Relaxed point defects in Mg2TeSe (Pmmn)

Each is one defect in a periodic cell, named by the atoms that it adds and removes. Nearby atoms may have rearranged, and its site needn't be the most stable one. Unless it was free, the lattice is the bulk crystal's, which may come from another functional.

One Te vacancy (Mg48Se24Te23, charge +2), relaxed in r2SCAN+rVV10:
95
Lattice="-12.038 0 6.9809 -12.038 0 -6.9809 0 -13.2167 6.9809" pbc="T T T"
Mg -13.218 -0.158 -5.013
Mg -8.852 -0.159 -5.012
Se -11.035 -1.568 -4.111
Se -15.095 -1.699 -4.033
Se -13.034 -4.96 -2.982
Mg -11.035 -6.566 -1.912
Mg -15.061 -3.359 -1.882
Mg -7.009 -3.359 -1.881
Mg -11.035 -3.324 -1.919
Te -13.05 -1.651 -0.661
Te -9.02 -1.652 -0.66
Te -12.982 -8.369 -0.615
Te -9.086 -8.369 -0.615
Te -17.072 -1.652 -0.624
Te -4.997 -1.65 -0.625
Te -21.126 -1.542 -0.616
Te -15.043 -4.988 0.564
Te -11.035 -4.961 0.555
Te -7.027 -4.986 0.565
Te -19.063 -4.926 0.564
Mg -17.046 -9.875 1.849
Mg -21.05 -6.618 1.819
Mg -17.086 -6.62 1.845
Mg -13.03 -6.601 1.829
Mg -9.039 -6.6 1.829
Mg -4.983 -6.619 1.845
Mg -21.076 -3.311 1.829
Mg -17.021 -3.293 1.845
Mg -13.057 -3.293 1.82
Mg -9.012 -3.293 1.821
Mg -5.049 -3.292 1.845
Mg -0.993 -3.31 1.829
Mg -17.061 -0.036 1.848
Mg -13.045 -0.038 1.803
Mg -9.023 -0.038 1.802
Mg -5.009 -0.036 1.848
Mg -13.218 -9.754 1.968
Mg -8.852 -9.754 1.968
Se -11.034 -1.712 2.841
Se -19.075 -8.264 2.913
Se -11.034 -8.344 2.868
Se -2.994 -8.263 2.912
Se -15.094 -8.212 2.949
Se -6.975 -8.212 2.948
Se -19.013 -1.7 2.949
Se -15.032 -1.649 2.912
Se -7.038 -1.648 2.913
Se -13.021 -11.565 3.937
Se -9.048 -11.565 3.937
Se -17.062 -11.564 3.998
Se -5.007 -11.564 3.998
Se -21.074 -4.96 4
Se -17.054 -4.956 4.006
Se -13.033 -4.952 4
Se -9.037 -4.953 4.001
Se -5.016 -4.956 4.005
Mg -23.073 -9.843 4.834
Mg -11.035 -0.069 4.834
Mg -19.06 -13.194 5.065
Mg -15.079 -13.203 5.091
Mg -11.035 -13.192 5.078
Mg -6.991 -13.203 5.092
Mg -19.06 -9.935 5.065
Mg -15.079 -9.927 5.091
Mg -11.035 -9.937 5.076
Mg -6.99 -9.926 5.091
Mg -3.008 -9.935 5.064
Mg -19.076 -6.603 5.069
Mg -15.061 -6.553 5.1
Mg -11.035 -6.588 5.063
Mg -7.009 -6.555 5.1
Mg -2.994 -6.603 5.068
Mg -15.031 -3.309 5.069
Mg -11.035 -3.346 5.068
Mg -7.038 -3.31 5.069
Te -13.051 -8.261 6.319
Te -9.02 -8.263 6.321
Te -17.072 -8.263 6.357
Te -4.997 -8.262 6.356
Te -12.981 -1.542 6.366
Te -11.035 -11.562 7.539
Te -15.044 -4.922 7.546
Te -11.035 -4.948 7.537
Te -19.161 -11.565 7.568
Te -15.07 -11.565 7.55
Te -6.998 -11.562 7.55
Te -2.91 -11.564 7.567
Mg -17.061 -9.876 8.829
Mg -13.046 -9.873 8.784
Mg -9.023 -9.873 8.785
Mg -13.058 -6.618 8.8
Se -11.035 -8.198 9.822
Se -12.994 -11.564 10.986
Se -9.075 -11.564 10.987
Mg -15.047 -13.194 12.045

One Mg vacancy (Mg47Se24Te24, charge -2), relaxed in r2SCAN+rVV10:
95
Lattice="-12.038 0 6.9809 -12.038 0 -6.9809 0 -13.2167 6.9809" pbc="T T T"
Mg -12.984 -0.031 -5
Mg -9.087 -0.031 -5
Se -11.035 -1.719 -4.097
Se -15.039 -1.661 -4.019
Se -13.045 -4.955 -2.949
Mg -11.035 -6.514 -1.875
Mg -11.035 -3.114 -1.872
Mg -15.013 -3.315 -1.822
Mg -7.057 -3.315 -1.821
Te -13.037 -8.263 -0.601
Te -9.032 -8.262 -0.601
Te -21.066 -1.653 -0.605
Te -13.054 -1.658 -0.577
Te -9.017 -1.656 -0.578
Te -17.06 -1.646 -0.603
Te -5.012 -1.646 -0.602
Te -11.035 -11.559 0.623
Te -15.071 -4.995 0.626
Te -7 -4.997 0.625
Te -19.072 -4.95 0.618
Te -11.036 -4.948 0.601
Mg -13.07 -3.266 1.829
Mg -9.001 -3.266 1.828
Mg -13.013 -0.032 1.834
Mg -9.057 -0.032 1.834
Mg -17.052 -9.895 1.875
Mg -13.071 -9.89 1.904
Mg -8.999 -9.89 1.904
Mg -21.063 -6.649 1.873
Mg -17.069 -6.64 1.89
Mg -13.017 -6.638 1.881
Mg -9.054 -6.638 1.881
Mg -5.002 -6.64 1.89
Mg -21.126 -3.278 1.873
Mg -17.065 -3.272 1.888
Mg -5.007 -3.272 1.888
Mg -0.942 -3.279 1.873
Mg -17.062 -0.029 1.886
Mg -5.008 -0.029 1.886
Se -15.075 -8.227 2.944
Se -6.995 -8.227 2.944
Se -19.068 -8.267 2.955
Se -11.035 -8.285 2.961
Se -3.003 -8.266 2.954
Se -19.069 -1.661 2.963
Se -15.059 -1.655 2.961
Se -11.035 -1.668 2.962
Se -7.011 -1.655 2.96
Se -17.07 -11.569 4.037
Se -5 -11.569 4.037
Se -13.129 -11.503 4.011
Se -8.942 -11.504 4.01
Se -21.064 -4.955 4.033
Se -13.043 -4.959 4.025
Se -9.027 -4.959 4.025
Se -5.008 -4.95 4.043
Se -17.062 -4.95 4.043
Mg -19.064 -13.193 5.109
Mg -14.976 -13.187 5.122
Mg -7.094 -13.186 5.121
Mg -11.035 -10.246 5.1
Mg -19.064 -9.951 5.113
Mg -23.073 -9.938 5.116
Mg -15.041 -9.945 5.074
Mg -7.029 -9.945 5.073
Mg -3.006 -9.95 5.112
Mg -11.035 -6.654 5.102
Mg -19.068 -6.576 5.1
Mg -15.031 -6.585 5.122
Mg -7.038 -6.585 5.121
Mg -3.002 -6.576 5.1
Mg -15.046 -3.327 5.108
Mg -11.035 -3.345 5.101
Mg -7.025 -3.328 5.108
Te -17.052 -8.266 6.368
Te -13.031 -8.289 6.372
Te -9.038 -8.291 6.371
Te -5.02 -8.267 6.369
Te -13.042 -1.653 6.378
Te -11.033 -5.013 7.549
Te -19.069 -11.58 7.589
Te -15.054 -11.556 7.606
Te -11.035 -11.557 7.627
Te -7.015 -11.555 7.605
Te -3.001 -11.579 7.587
Te -15.036 -4.949 7.6
Mg -17.057 -9.895 8.855
Mg -12.991 -9.904 8.855
Mg -9.078 -9.905 8.855
Mg -13.044 -6.649 8.854
Se -11.035 -8.231 9.963
Se -13.039 -11.571 11.025
Se -9.031 -11.571 11.025
Mg -15.045 -13.193 12.09
Mg -11.035 -13.198 12.094
